Relaxed structures from a DFT study of an adlayer of CH2CHCH2 on Ir(111)

They can include metastable forms and reference structures, such as a clean host or a free molecule. Learned potentials proposed many of the starting structures, and made any amorphous part.

A slab (C3H5Ir96), relaxed in rev-vdW-DF2 with the first 64 atoms held:
104
Lattice="10.9144 0 0 -5.4572 9.4522 0 0 0 30" pbc="T T F"
Ir 1.364 0.788 6
Ir 4.093 0.788 6
Ir 6.822 0.788 6
Ir 9.55 0.788 6
Ir 0 3.151 6
Ir 2.729 3.151 6
Ir 5.457 3.151 6
Ir 8.186 3.151 6
Ir -1.364 5.514 6
Ir 1.364 5.514 6
Ir 4.093 5.514 6
Ir 6.822 5.514 6
Ir -2.729 7.877 6
Ir 0 7.877 6
Ir 2.729 7.877 6
Ir 5.457 7.877 6
Ir 0 0 8.228
Ir 2.729 0 8.228
Ir 5.457 0 8.228
Ir 8.186 0 8.228
Ir -1.364 2.363 8.228
Ir 1.364 2.363 8.228
Ir 4.093 2.363 8.228
Ir 6.822 2.363 8.228
Ir -2.729 4.726 8.228
Ir 0 4.726 8.228
Ir 2.729 4.726 8.228
Ir 5.457 4.726 8.228
Ir -4.093 7.089 8.228
Ir -1.364 7.089 8.228
Ir 1.364 7.089 8.228
Ir 4.093 7.089 8.228
Ir 0 1.575 10.456
Ir 2.729 1.575 10.456
Ir 5.457 1.575 10.456
Ir 8.186 1.575 10.456
Ir -1.364 3.938 10.456
Ir 1.364 3.938 10.456
Ir 4.093 3.938 10.456
Ir 6.822 3.938 10.456
Ir -2.729 6.301 10.456
Ir 0 6.301 10.456
Ir 2.729 6.301 10.456
Ir 5.457 6.301 10.456
Ir -4.093 8.665 10.456
Ir -1.364 8.665 10.456
Ir 1.364 8.665 10.456
Ir 4.093 8.665 10.456
Ir 1.364 0.788 12.684
Ir 4.093 0.788 12.684
Ir 6.822 0.788 12.684
Ir 9.55 0.788 12.684
Ir 0 3.151 12.684
Ir 2.729 3.151 12.684
Ir 5.457 3.151 12.684
Ir 8.186 3.151 12.684
Ir -1.364 5.514 12.684
Ir 1.364 5.514 12.684
Ir 4.093 5.514 12.684
Ir 6.822 5.514 12.684
Ir -2.729 7.877 12.684
Ir 0 7.877 12.684
Ir 2.729 7.877 12.684
Ir 5.457 7.877 12.684
Ir 0.011 0 14.894
Ir 2.746 0.005 14.936
Ir 1.39 2.346 14.936
Ir 6.812 2.349 14.911
Ir -1.356 2.362 14.898
Ir 4.092 2.35 14.91
Ir -2.721 4.728 14.893
Ir 0.003 4.724 14.9
Ir 2.733 4.719 14.894
Ir 5.46 4.718 14.894
Ir -4.082 7.092 14.893
Ir -1.359 7.113 14.933
Ir 1.364 7.089 14.894
Ir 4.098 7.085 14.896
Ir -0.006 9.447 14.909
Ir 2.73 9.449 14.895
Ir -0.015 1.565 17.077
Ir 5.511 1.592 17.079
Ir 8.204 1.569 17.079
Ir -1.356 3.934 17.079
Ir 6.836 3.937 17.081
Ir 1.37 3.953 17.078
Ir 4.108 3.958 17.071
Ir -2.732 6.279 17.074
Ir 0.026 6.279 17.078
Ir 2.74 6.295 17.08
Ir 5.468 6.29 17.081
Ir -4.125 8.634 17.07
Ir 1.402 8.648 17.073
Ir 4.102 8.656 17.079
Ir 2.708 1.59 17.193
Ir -1.351 8.622 17.19
C 3.978 0.722 19.277
C 2.765 1.49 19.339
C -1.402 8.737 19.333
H 4.929 1.278 19.371
H 1.881 0.959 19.709
H 2.863 2.509 19.726
H -2.296 8.228 19.709
H -0.466 8.328 19.724

A slab (C3H5Ir96), relaxed in rev-vdW-DF2 with the first 64 atoms held:
104
Lattice="10.9144 0 0 -5.4572 9.4522 0 0 0 30" pbc="T T F"
Ir 1.364 0.788 6
Ir 4.093 0.788 6
Ir 6.822 0.788 6
Ir 9.55 0.788 6
Ir 0 3.151 6
Ir 2.729 3.151 6
Ir 5.457 3.151 6
Ir 8.186 3.151 6
Ir -1.364 5.514 6
Ir 1.364 5.514 6
Ir 4.093 5.514 6
Ir 6.822 5.514 6
Ir -2.729 7.877 6
Ir 0 7.877 6
Ir 2.729 7.877 6
Ir 5.457 7.877 6
Ir 0 0 8.228
Ir 2.729 0 8.228
Ir 5.457 0 8.228
Ir 8.186 0 8.228
Ir -1.364 2.363 8.228
Ir 1.364 2.363 8.228
Ir 4.093 2.363 8.228
Ir 6.822 2.363 8.228
Ir -2.729 4.726 8.228
Ir 0 4.726 8.228
Ir 2.729 4.726 8.228
Ir 5.457 4.726 8.228
Ir -4.093 7.089 8.228
Ir -1.364 7.089 8.228
Ir 1.364 7.089 8.228
Ir 4.093 7.089 8.228
Ir 0 1.575 10.456
Ir 2.729 1.575 10.456
Ir 5.457 1.575 10.456
Ir 8.186 1.575 10.456
Ir -1.364 3.938 10.456
Ir 1.364 3.938 10.456
Ir 4.093 3.938 10.456
Ir 6.822 3.938 10.456
Ir -2.729 6.301 10.456
Ir 0 6.301 10.456
Ir 2.729 6.301 10.456
Ir 5.457 6.301 10.456
Ir -4.093 8.665 10.456
Ir -1.364 8.665 10.456
Ir 1.364 8.665 10.456
Ir 4.093 8.665 10.456
Ir 1.364 0.788 12.684
Ir 4.093 0.788 12.684
Ir 6.822 0.788 12.684
Ir 9.55 0.788 12.684
Ir 0 3.151 12.684
Ir 2.729 3.151 12.684
Ir 5.457 3.151 12.684
Ir 8.186 3.151 12.684
Ir -1.364 5.514 12.684
Ir 1.364 5.514 12.684
Ir 4.093 5.514 12.684
Ir 6.822 5.514 12.684
Ir -2.729 7.877 12.684
Ir 0 7.877 12.684
Ir 2.729 7.877 12.684
Ir 5.457 7.877 12.684
Ir 2.738 0.006 14.894
Ir 5.463 0 14.905
Ir -1.361 2.361 14.897
Ir 1.376 2.372 14.9
Ir 4.099 2.378 14.914
Ir 6.822 2.365 14.896
Ir -2.728 4.725 14.899
Ir 0.011 4.731 14.894
Ir 2.744 4.729 14.924
Ir 5.443 4.722 14.911
Ir -1.356 7.091 14.897
Ir 1.389 7.072 14.934
Ir 4.084 7.07 14.924
Ir 6.821 7.084 14.895
Ir -5.455 9.446 14.897
Ir 2.734 9.443 14.893
Ir 0.011 1.568 17.082
Ir 2.733 1.562 17.073
Ir 5.477 1.566 17.08
Ir 8.198 1.572 17.08
Ir -1.359 3.933 17.078
Ir 1.334 3.913 17.064
Ir 6.849 3.932 17.078
Ir -2.713 6.301 17.08
Ir -0.016 6.3 17.077
Ir 5.51 6.311 17.063
Ir -4.077 8.664 17.081
Ir -1.359 8.665 17.08
Ir 1.366 8.683 17.075
Ir 4.112 8.683 17.069
Ir 4.122 3.924 17.173
Ir 2.725 6.319 17.286
C 3.932 4.278 19.271
C 2.81 5.229 19.306
C 2.94 6.64 19.424
H 1.818 4.799 19.5
H 4.876 4.697 19.645
H 3.703 3.314 19.742
H 3.922 7.056 19.671
H 2.093 7.215 19.803

A slab (C3H5Ir96), relaxed in rev-vdW-DF2 with the first 64 atoms held:
104
Lattice="10.9144 0 0 -5.4572 9.4522 0 0 0 30" pbc="T T F"
Ir 1.364 0.788 6
Ir 4.093 0.788 6
Ir 6.822 0.788 6
Ir 9.55 0.788 6
Ir 0 3.151 6
Ir 2.729 3.151 6
Ir 5.457 3.151 6
Ir 8.186 3.151 6
Ir -1.364 5.514 6
Ir 1.364 5.514 6
Ir 4.093 5.514 6
Ir 6.822 5.514 6
Ir -2.729 7.877 6
Ir 0 7.877 6
Ir 2.729 7.877 6
Ir 5.457 7.877 6
Ir 0 0 8.228
Ir 2.729 0 8.228
Ir 5.457 0 8.228
Ir 8.186 0 8.228
Ir -1.364 2.363 8.228
Ir 1.364 2.363 8.228
Ir 4.093 2.363 8.228
Ir 6.822 2.363 8.228
Ir -2.729 4.726 8.228
Ir 0 4.726 8.228
Ir 2.729 4.726 8.228
Ir 5.457 4.726 8.228
Ir -4.093 7.089 8.228
Ir -1.364 7.089 8.228
Ir 1.364 7.089 8.228
Ir 4.093 7.089 8.228
Ir 0 1.575 10.456
Ir 2.729 1.575 10.456
Ir 5.457 1.575 10.456
Ir 8.186 1.575 10.456
Ir -1.364 3.938 10.456
Ir 1.364 3.938 10.456
Ir 4.093 3.938 10.456
Ir 6.822 3.938 10.456
Ir -2.729 6.301 10.456
Ir 0 6.301 10.456
Ir 2.729 6.301 10.456
Ir 5.457 6.301 10.456
Ir -4.093 8.665 10.456
Ir -1.364 8.665 10.456
Ir 1.364 8.665 10.456
Ir 4.093 8.665 10.456
Ir 1.364 0.788 12.684
Ir 4.093 0.788 12.684
Ir 6.822 0.788 12.684
Ir 9.55 0.788 12.684
Ir 0 3.151 12.684
Ir 2.729 3.151 12.684
Ir 5.457 3.151 12.684
Ir 8.186 3.151 12.684
Ir -1.364 5.514 12.684
Ir 1.364 5.514 12.684
Ir 4.093 5.514 12.684
Ir 6.822 5.514 12.684
Ir -2.729 7.877 12.684
Ir 0 7.877 12.684
Ir 2.729 7.877 12.684
Ir 5.457 7.877 12.684
Ir 5.468 0.004 14.896
Ir -1.363 2.362 14.897
Ir 1.375 2.362 14.894
Ir 4.108 2.375 14.911
Ir 6.823 2.378 14.904
Ir 0.005 4.72 14.906
Ir 2.748 4.721 14.913
Ir 5.459 4.725 14.934
Ir 8.173 4.717 14.904
Ir -1.362 7.078 14.896
Ir 1.382 7.079 14.903
Ir 4.107 7.074 14.913
Ir 6.819 7.07 14.911
Ir -5.451 9.443 14.894
Ir -2.721 9.447 14.902
Ir 2.736 9.45 14.906
Ir 5.48 1.528 17.061
Ir 0.013 1.567 17.078
Ir 2.728 1.553 17.077
Ir 8.202 1.57 17.084
Ir -1.351 3.926 17.084
Ir 1.365 3.923 17.078
Ir -2.677 6.305 17.062
Ir 0.025 6.292 17.082
Ir 2.739 6.295 17.078
Ir 1.385 8.647 17.082
Ir -4.074 8.676 17.077
Ir -1.342 8.651 17.078
Ir 4.106 8.671 17.078
Ir 4.085 3.89 17.169
Ir 6.831 3.932 17.2
Ir 5.495 6.332 17.169
C 4.679 3.739 19.216
C 6.009 4.405 19.192
C 5.922 5.889 19.216
H 4.709 2.694 19.549
H 6.843 6.385 19.55
H 6.806 3.943 19.799
H 3.9 4.295 19.764
H 5.052 6.286 19.765

A slab (C6H10Ir96), relaxed in rev-vdW-DF2 with the first 64 atoms held:
112
Lattice="10.9144 0 0 -5.4572 9.4522 0 0 0 30" pbc="T T F"
Ir 1.364 0.788 6
Ir 4.093 0.788 6
Ir 6.822 0.788 6
Ir 9.55 0.788 6
Ir 0 3.151 6
Ir 2.729 3.151 6
Ir 5.457 3.151 6
Ir 8.186 3.151 6
Ir -1.364 5.514 6
Ir 1.364 5.514 6
Ir 4.093 5.514 6
Ir 6.822 5.514 6
Ir -2.729 7.877 6
Ir 0 7.877 6
Ir 2.729 7.877 6
Ir 5.457 7.877 6
Ir 0 0 8.228
Ir 2.729 0 8.228
Ir 5.457 0 8.228
Ir 8.186 0 8.228
Ir -1.364 2.363 8.228
Ir 1.364 2.363 8.228
Ir 4.093 2.363 8.228
Ir 6.822 2.363 8.228
Ir -2.729 4.726 8.228
Ir 0 4.726 8.228
Ir 2.729 4.726 8.228
Ir 5.457 4.726 8.228
Ir -4.093 7.089 8.228
Ir -1.364 7.089 8.228
Ir 1.364 7.089 8.228
Ir 4.093 7.089 8.228
Ir 0 1.575 10.456
Ir 2.729 1.575 10.456
Ir 5.457 1.575 10.456
Ir 8.186 1.575 10.456
Ir -1.364 3.938 10.456
Ir 1.364 3.938 10.456
Ir 4.093 3.938 10.456
Ir 6.822 3.938 10.456
Ir -2.729 6.301 10.456
Ir 0 6.301 10.456
Ir 2.729 6.301 10.456
Ir 5.457 6.301 10.456
Ir -4.093 8.665 10.456
Ir -1.364 8.665 10.456
Ir 1.364 8.665 10.456
Ir 4.093 8.665 10.456
Ir 1.364 0.788 12.684
Ir 4.093 0.788 12.684
Ir 6.822 0.788 12.684
Ir 9.55 0.788 12.684
Ir 0 3.151 12.684
Ir 2.729 3.151 12.684
Ir 5.457 3.151 12.684
Ir 8.186 3.151 12.684
Ir -1.364 5.514 12.684
Ir 1.364 5.514 12.684
Ir 4.093 5.514 12.684
Ir 6.822 5.514 12.684
Ir -2.729 7.877 12.684
Ir 0 7.877 12.684
Ir 2.729 7.877 12.684
Ir 5.457 7.877 12.684
Ir 0.004 0.007 14.906
Ir 2.733 0.007 14.887
Ir 5.468 0 14.897
Ir 8.2 0.007 14.904
Ir 1.354 2.35 14.923
Ir 9.555 2.346 14.924
Ir 4.096 2.386 14.931
Ir 6.831 2.357 14.91
Ir 0.01 4.715 14.885
Ir 2.743 4.722 14.925
Ir 5.449 4.71 14.905
Ir 8.188 4.718 14.887
Ir -1.353 7.089 14.888
Ir 1.384 7.082 14.912
Ir 4.09 7.083 14.912
Ir 6.815 7.081 14.899
Ir 2.753 1.542 17.063
Ir 5.478 1.542 17.071
Ir 1.336 3.933 17.055
Ir 6.855 3.937 17.063
Ir -1.357 3.975 17.06
Ir -2.706 6.299 17.072
Ir 0 6.298 17.071
Ir 5.513 6.304 17.055
Ir -4.054 8.64 17.07
Ir 4.113 8.629 17.052
Ir -1.351 8.654 17.076
Ir 1.368 8.657 17.069
Ir 8.177 1.58 17.179
Ir 2.713 6.303 17.182
Ir 0.034 1.562 17.281
Ir 4.112 3.911 17.263
C 9.938 1.02 19.288
C 8.568 1.55 19.274
C 4.075 5.057 19.288
C 2.93 5.976 19.276
C 0.206 1.806 19.423
C 3.988 3.64 19.41
H 5.062 5.513 19.45
H 4.582 9.39 19.454
H 7.835 0.88 19.74
H 8.489 2.575 19.662
H 0.094 2.855 19.712
H 3.027 3.206 19.701
H 2.002 5.536 19.665
H 3.143 6.944 19.748
H 1.11 1.318 19.794
H 4.862 3.096 19.775

A slab (C6H10Ir96), relaxed in rev-vdW-DF2 with the first 64 atoms held:
112
Lattice="10.9144 0 0 -5.4572 9.4522 0 0 0 30" pbc="T T F"
Ir 1.364 0.788 6
Ir 4.093 0.788 6
Ir 6.822 0.788 6
Ir 9.55 0.788 6
Ir 0 3.151 6
Ir 2.729 3.151 6
Ir 5.457 3.151 6
Ir 8.186 3.151 6
Ir -1.364 5.514 6
Ir 1.364 5.514 6
Ir 4.093 5.514 6
Ir 6.822 5.514 6
Ir -2.729 7.877 6
Ir 0 7.877 6
Ir 2.729 7.877 6
Ir 5.457 7.877 6
Ir 0 0 8.228
Ir 2.729 0 8.228
Ir 5.457 0 8.228
Ir 8.186 0 8.228
Ir -1.364 2.363 8.228
Ir 1.364 2.363 8.228
Ir 4.093 2.363 8.228
Ir 6.822 2.363 8.228
Ir -2.729 4.726 8.228
Ir 0 4.726 8.228
Ir 2.729 4.726 8.228
Ir 5.457 4.726 8.228
Ir -4.093 7.089 8.228
Ir -1.364 7.089 8.228
Ir 1.364 7.089 8.228
Ir 4.093 7.089 8.228
Ir 0 1.575 10.456
Ir 2.729 1.575 10.456
Ir 5.457 1.575 10.456
Ir 8.186 1.575 10.456
Ir -1.364 3.938 10.456
Ir 1.364 3.938 10.456
Ir 4.093 3.938 10.456
Ir 6.822 3.938 10.456
Ir -2.729 6.301 10.456
Ir 0 6.301 10.456
Ir 2.729 6.301 10.456
Ir 5.457 6.301 10.456
Ir -4.093 8.665 10.456
Ir -1.364 8.665 10.456
Ir 1.364 8.665 10.456
Ir 4.093 8.665 10.456
Ir 1.364 0.788 12.684
Ir 4.093 0.788 12.684
Ir 6.822 0.788 12.684
Ir 9.55 0.788 12.684
Ir 0 3.151 12.684
Ir 2.729 3.151 12.684
Ir 5.457 3.151 12.684
Ir 8.186 3.151 12.684
Ir -1.364 5.514 12.684
Ir 1.364 5.514 12.684
Ir 4.093 5.514 12.684
Ir 6.822 5.514 12.684
Ir -2.729 7.877 12.684
Ir 0 7.877 12.684
Ir 2.729 7.877 12.684
Ir 5.457 7.877 12.684
Ir 2.745 -0.001 14.926
Ir 1.397 2.349 14.928
Ir -1.352 2.364 14.892
Ir 4.09 2.355 14.904
Ir 6.814 2.357 14.9
Ir -2.724 4.732 14.883
Ir 0.011 4.726 14.896
Ir 2.745 4.73 14.905
Ir 5.458 4.741 14.913
Ir -1.36 7.103 14.917
Ir 1.376 7.085 14.91
Ir 4.094 7.076 14.916
Ir 6.809 7.076 14.922
Ir -5.439 9.442 14.888
Ir -0.01 9.438 14.903
Ir 2.733 9.442 14.894
Ir -0.008 1.573 17.07
Ir 5.508 1.589 17.058
Ir 8.202 1.574 17.073
Ir -1.356 3.935 17.076
Ir 1.361 3.945 17.066
Ir 4.099 3.917 17.051
Ir 6.855 3.918 17.065
Ir -2.699 6.28 17.063
Ir 0.014 6.284 17.075
Ir -4.115 8.658 17.058
Ir 1.385 8.668 17.068
Ir 4.097 8.705 17.056
Ir 2.726 6.285 17.175
Ir -1.355 8.632 17.174
Ir 2.726 1.58 17.28
Ir 5.492 6.293 17.304
C 3.72 0.955 19.292
C 3.148 6.274 19.269
C 4.539 6.761 19.307
C -1.518 8.955 19.276
C 2.45 1.589 19.422
C 5.689 5.929 19.429
H 4.613 1.577 19.453
H 4.667 7.832 19.512
H 1.592 0.975 19.712
H 5.55 4.871 19.672
H 3.033 5.251 19.653
H 2.436 6.959 19.746
H -2.366 8.375 19.665
H -0.57 8.65 19.737
H 2.414 2.615 19.796
H 6.616 6.361 19.814

A slab (C6H10Ir96), relaxed in rev-vdW-DF2 with the first 64 atoms held:
112
Lattice="10.9144 0 0 -5.4572 9.4522 0 0 0 30" pbc="T T F"
Ir 1.364 0.788 6
Ir 4.093 0.788 6
Ir 6.822 0.788 6
Ir 9.55 0.788 6
Ir 0 3.151 6
Ir 2.729 3.151 6
Ir 5.457 3.151 6
Ir 8.186 3.151 6
Ir -1.364 5.514 6
Ir 1.364 5.514 6
Ir 4.093 5.514 6
Ir 6.822 5.514 6
Ir -2.729 7.877 6
Ir 0 7.877 6
Ir 2.729 7.877 6
Ir 5.457 7.877 6
Ir 0 0 8.228
Ir 2.729 0 8.228
Ir 5.457 0 8.228
Ir 8.186 0 8.228
Ir -1.364 2.363 8.228
Ir 1.364 2.363 8.228
Ir 4.093 2.363 8.228
Ir 6.822 2.363 8.228
Ir -2.729 4.726 8.228
Ir 0 4.726 8.228
Ir 2.729 4.726 8.228
Ir 5.457 4.726 8.228
Ir -4.093 7.089 8.228
Ir -1.364 7.089 8.228
Ir 1.364 7.089 8.228
Ir 4.093 7.089 8.228
Ir 0 1.575 10.456
Ir 2.729 1.575 10.456
Ir 5.457 1.575 10.456
Ir 8.186 1.575 10.456
Ir -1.364 3.938 10.456
Ir 1.364 3.938 10.456
Ir 4.093 3.938 10.456
Ir 6.822 3.938 10.456
Ir -2.729 6.301 10.456
Ir 0 6.301 10.456
Ir 2.729 6.301 10.456
Ir 5.457 6.301 10.456
Ir -4.093 8.665 10.456
Ir -1.364 8.665 10.456
Ir 1.364 8.665 10.456
Ir 4.093 8.665 10.456
Ir 1.364 0.788 12.684
Ir 4.093 0.788 12.684
Ir 6.822 0.788 12.684
Ir 9.55 0.788 12.684
Ir 0 3.151 12.684
Ir 2.729 3.151 12.684
Ir 5.457 3.151 12.684
Ir 8.186 3.151 12.684
Ir -1.364 5.514 12.684
Ir 1.364 5.514 12.684
Ir 4.093 5.514 12.684
Ir 6.822 5.514 12.684
Ir -2.729 7.877 12.684
Ir 0 7.877 12.684
Ir 2.729 7.877 12.684
Ir 5.457 7.877 12.684
Ir 1.389 2.339 14.929
Ir -1.354 2.356 14.893
Ir 4.091 2.354 14.905
Ir 6.815 2.354 14.907
Ir -2.727 4.731 14.884
Ir 0.005 4.721 14.896
Ir 2.742 4.721 14.884
Ir 5.461 4.748 14.926
Ir -1.362 7.103 14.911
Ir 1.367 7.092 14.887
Ir 4.107 7.092 14.924
Ir 6.818 7.082 14.902
Ir -0.008 9.447 14.902
Ir 2.74 9.441 14.913
Ir 5.462 9.438 14.901
Ir -2.722 9.45 14.932
Ir -4.086 8.65 17.046
Ir -0.013 1.579 17.063
Ir 5.502 1.595 17.058
Ir 8.2 1.579 17.074
Ir -1.358 3.934 17.076
Ir 1.367 3.949 17.072
Ir 4.083 3.942 17.059
Ir 6.857 3.918 17.071
Ir -2.702 6.274 17.062
Ir 0.014 6.286 17.074
Ir 2.696 6.277 17.061
Ir 1.373 8.651 17.067
Ir -1.35 8.633 17.174
Ir 4.078 8.667 17.18
Ir 2.724 1.585 17.278
Ir 5.472 6.27 17.285
C 3.73 0.973 19.286
C 5.422 7.398 19.297
C 4.284 8.329 19.274
C -1.479 8.977 19.274
C 2.45 1.586 19.421
H 4.611 1.613 19.446
C 5.324 5.982 19.424
H -4.505 7.845 19.474
H 1.604 0.957 19.718
H 4.355 5.554 19.699
H 3.351 7.893 19.654
H -2.3 8.38 19.693
H -0.517 8.697 19.721
H 4.498 9.296 19.748
H 2.398 2.612 19.794
H 6.191 5.43 19.795

A slab (C12H20Ir96), relaxed in rev-vdW-DF2 with the first 64 atoms held:
128
Lattice="10.9144 0 0 -5.4572 9.4522 0 0 0 30" pbc="T T F"
Ir 1.364 0.788 6
Ir 4.093 0.788 6
Ir 6.822 0.788 6
Ir 9.55 0.788 6
Ir 0 3.151 6
Ir 2.729 3.151 6
Ir 5.457 3.151 6
Ir 8.186 3.151 6
Ir -1.364 5.514 6
Ir 1.364 5.514 6
Ir 4.093 5.514 6
Ir 6.822 5.514 6
Ir -2.729 7.877 6
Ir 0 7.877 6
Ir 2.729 7.877 6
Ir 5.457 7.877 6
Ir 0 0 8.228
Ir 2.729 0 8.228
Ir 5.457 0 8.228
Ir 8.186 0 8.228
Ir -1.364 2.363 8.228
Ir 1.364 2.363 8.228
Ir 4.093 2.363 8.228
Ir 6.822 2.363 8.228
Ir -2.729 4.726 8.228
Ir 0 4.726 8.228
Ir 2.729 4.726 8.228
Ir 5.457 4.726 8.228
Ir -4.093 7.089 8.228
Ir -1.364 7.089 8.228
Ir 1.364 7.089 8.228
Ir 4.093 7.089 8.228
Ir 0 1.575 10.456
Ir 2.729 1.575 10.456
Ir 5.457 1.575 10.456
Ir 8.186 1.575 10.456
Ir -1.364 3.938 10.456
Ir 1.364 3.938 10.456
Ir 4.093 3.938 10.456
Ir 6.822 3.938 10.456
Ir -2.729 6.301 10.456
Ir 0 6.301 10.456
Ir 2.729 6.301 10.456
Ir 5.457 6.301 10.456
Ir -4.093 8.665 10.456
Ir -1.364 8.665 10.456
Ir 1.364 8.665 10.456
Ir 4.093 8.665 10.456
Ir 1.364 0.788 12.684
Ir 4.093 0.788 12.684
Ir 6.822 0.788 12.684
Ir 9.55 0.788 12.684
Ir 0 3.151 12.684
Ir 2.729 3.151 12.684
Ir 5.457 3.151 12.684
Ir 8.186 3.151 12.684
Ir -1.364 5.514 12.684
Ir 1.364 5.514 12.684
Ir 4.093 5.514 12.684
Ir 6.822 5.514 12.684
Ir -2.729 7.877 12.684
Ir 0 7.877 12.684
Ir 2.729 7.877 12.684
Ir 5.457 7.877 12.684
Ir 5.464 0.002 14.932
Ir 8.19 0.004 14.903
Ir -1.347 2.358 14.901
Ir 1.379 2.352 14.91
Ir 4.103 2.37 14.901
Ir 6.826 2.369 14.914
Ir -2.716 4.717 14.934
Ir 0.012 4.713 14.908
Ir 2.736 4.728 14.932
Ir 5.462 4.73 14.903
Ir -4.076 7.084 14.901
Ir -1.35 7.078 14.91
Ir 1.374 7.096 14.901
Ir 4.097 7.095 14.914
Ir -5.445 9.443 14.934
Ir -2.717 9.439 14.908
Ir 2.786 1.551 17.028
Ir 8.209 1.611 17.029
Ir 0.057 6.277 17.028
Ir 5.48 6.337 17.029
Ir 0.023 1.551 17.167
Ir 5.486 1.602 17.158
Ir -1.313 3.932 17.155
Ir 1.381 3.891 17.159
Ir 4.092 3.954 17.162
Ir 6.793 3.962 17.156
Ir -2.705 6.277 17.167
Ir 2.757 6.328 17.158
Ir -1.348 8.617 17.159
Ir -4.042 8.659 17.155
Ir 1.364 8.681 17.162
Ir 4.064 8.688 17.156
C 0.025 0.665 19.166
C 5.942 1.143 19.189
C 2.014 3.701 19.187
C 3.341 4.382 19.166
C -1.484 4.532 19.192
C 6.955 4.588 19.189
C -2.704 5.392 19.165
C 3.215 5.869 19.189
C -0.714 8.427 19.187
C 0.612 9.108 19.166
C -4.212 9.258 19.192
C 4.226 9.313 19.189
H 2.146 0.344 19.52
H 8.806 0.441 19.51
H 6.862 1.651 19.513
H 2.075 2.649 19.503
H -0.583 5.069 19.52
H 6.078 5.169 19.51
H 4.135 6.376 19.512
H -0.653 7.375 19.503
H 5.086 1.516 19.78
H 0.042 1.565 19.808
H -1.597 3.602 19.778
H 7.024 3.663 19.786
H 4.126 3.944 19.809
H 1.25 4.224 19.788
H 2.358 6.242 19.78
H -2.686 6.291 19.808
H -4.324 8.328 19.778
H 4.296 8.388 19.786
H 1.397 8.671 19.809
H -1.479 8.949 19.788

A slab (C12H20Ir96), relaxed in rev-vdW-DF2 with the first 64 atoms held:
128
Lattice="10.9144 0 0 -5.4572 9.4522 0 0 0 30" pbc="T T F"
Ir 1.364 0.788 6
Ir 4.093 0.788 6
Ir 6.822 0.788 6
Ir 9.55 0.788 6
Ir 0 3.151 6
Ir 2.729 3.151 6
Ir 5.457 3.151 6
Ir 8.186 3.151 6
Ir -1.364 5.514 6
Ir 1.364 5.514 6
Ir 4.093 5.514 6
Ir 6.822 5.514 6
Ir -2.729 7.877 6
Ir 0 7.877 6
Ir 2.729 7.877 6
Ir 5.457 7.877 6
Ir 0 0 8.228
Ir 2.729 0 8.228
Ir 5.457 0 8.228
Ir 8.186 0 8.228
Ir -1.364 2.363 8.228
Ir 1.364 2.363 8.228
Ir 4.093 2.363 8.228
Ir 6.822 2.363 8.228
Ir -2.729 4.726 8.228
Ir 0 4.726 8.228
Ir 2.729 4.726 8.228
Ir 5.457 4.726 8.228
Ir -4.093 7.089 8.228
Ir -1.364 7.089 8.228
Ir 1.364 7.089 8.228
Ir 4.093 7.089 8.228
Ir 0 1.575 10.456
Ir 2.729 1.575 10.456
Ir 5.457 1.575 10.456
Ir 8.186 1.575 10.456
Ir -1.364 3.938 10.456
Ir 1.364 3.938 10.456
Ir 4.093 3.938 10.456
Ir 6.822 3.938 10.456
Ir -2.729 6.301 10.456
Ir 0 6.301 10.456
Ir 2.729 6.301 10.456
Ir 5.457 6.301 10.456
Ir -4.093 8.665 10.456
Ir -1.364 8.665 10.456
Ir 1.364 8.665 10.456
Ir 4.093 8.665 10.456
Ir 1.364 0.788 12.684
Ir 4.093 0.788 12.684
Ir 6.822 0.788 12.684
Ir 9.55 0.788 12.684
Ir 0 3.151 12.684
Ir 2.729 3.151 12.684
Ir 5.457 3.151 12.684
Ir 8.186 3.151 12.684
Ir -1.364 5.514 12.684
Ir 1.364 5.514 12.684
Ir 4.093 5.514 12.684
Ir 6.822 5.514 12.684
Ir -2.729 7.877 12.684
Ir 0 7.877 12.684
Ir 2.729 7.877 12.684
Ir 5.457 7.877 12.684
Ir 2.747 0.012 14.947
Ir 5.459 0.008 14.914
Ir 8.203 0.004 14.926
Ir 4.101 2.346 14.921
Ir 6.829 2.346 14.919
Ir 9.547 2.346 14.895
Ir 1.38 2.356 14.926
Ir -2.719 4.733 14.88
Ir 0.013 4.726 14.907
Ir 2.732 4.713 14.882
Ir 5.456 4.737 14.906
Ir -4.084 7.08 14.918
Ir -1.362 7.098 14.922
Ir 1.359 7.093 14.881
Ir 4.107 7.085 14.919
Ir -5.443 9.433 14.89
Ir -0.009 1.541 17.038
Ir -1.363 3.904 17.019
Ir 4.113 3.948 17.03
Ir 6.838 3.952 17.026
Ir 2.703 6.281 17.039
Ir 1.396 8.627 17.029
Ir -4.062 8.655 17.046
Ir 1.346 3.943 17.147
Ir -2.704 6.244 17.144
Ir 5.481 1.593 17.161
Ir 0.015 6.292 17.167
Ir 4.109 8.639 17.169
Ir -1.313 8.661 17.165
Ir 2.715 1.557 17.278
Ir 8.211 1.578 17.302
Ir 5.464 6.273 17.297
C 5.934 1.744 19.242
C -2.094 6.01 19.174
C -0.746 6.651 19.157
C -0.859 8.135 19.19
C 7.31 1.209 19.302
C 2.595 2.795 19.298
C 1.501 3.762 19.26
C 5.439 7.297 19.283
C 4.32 8.257 19.257
C 2.422 1.386 19.406
C 8.469 2.031 19.403
C 5.289 5.885 19.414
H 3.602 3.19 19.482
H -2.061 4.956 19.485
H 6.431 7.723 19.491
H 0.064 8.614 19.538
H 7.417 0.149 19.56
H 5.89 2.798 19.554
H 8.324 3.091 19.629
H 3.382 7.827 19.639
H 1.419 1.02 19.655
H 0.552 3.384 19.667
H 1.764 4.741 19.68
H 4.301 5.498 19.687
H 5.211 1.146 19.81
H 9.395 1.614 19.806
H 6.129 5.297 19.792
H 0.017 6.203 19.818
H -2.825 6.55 19.803
H -1.716 8.476 19.797
H 4.565 9.194 19.776
H 3.23 0.811 19.856
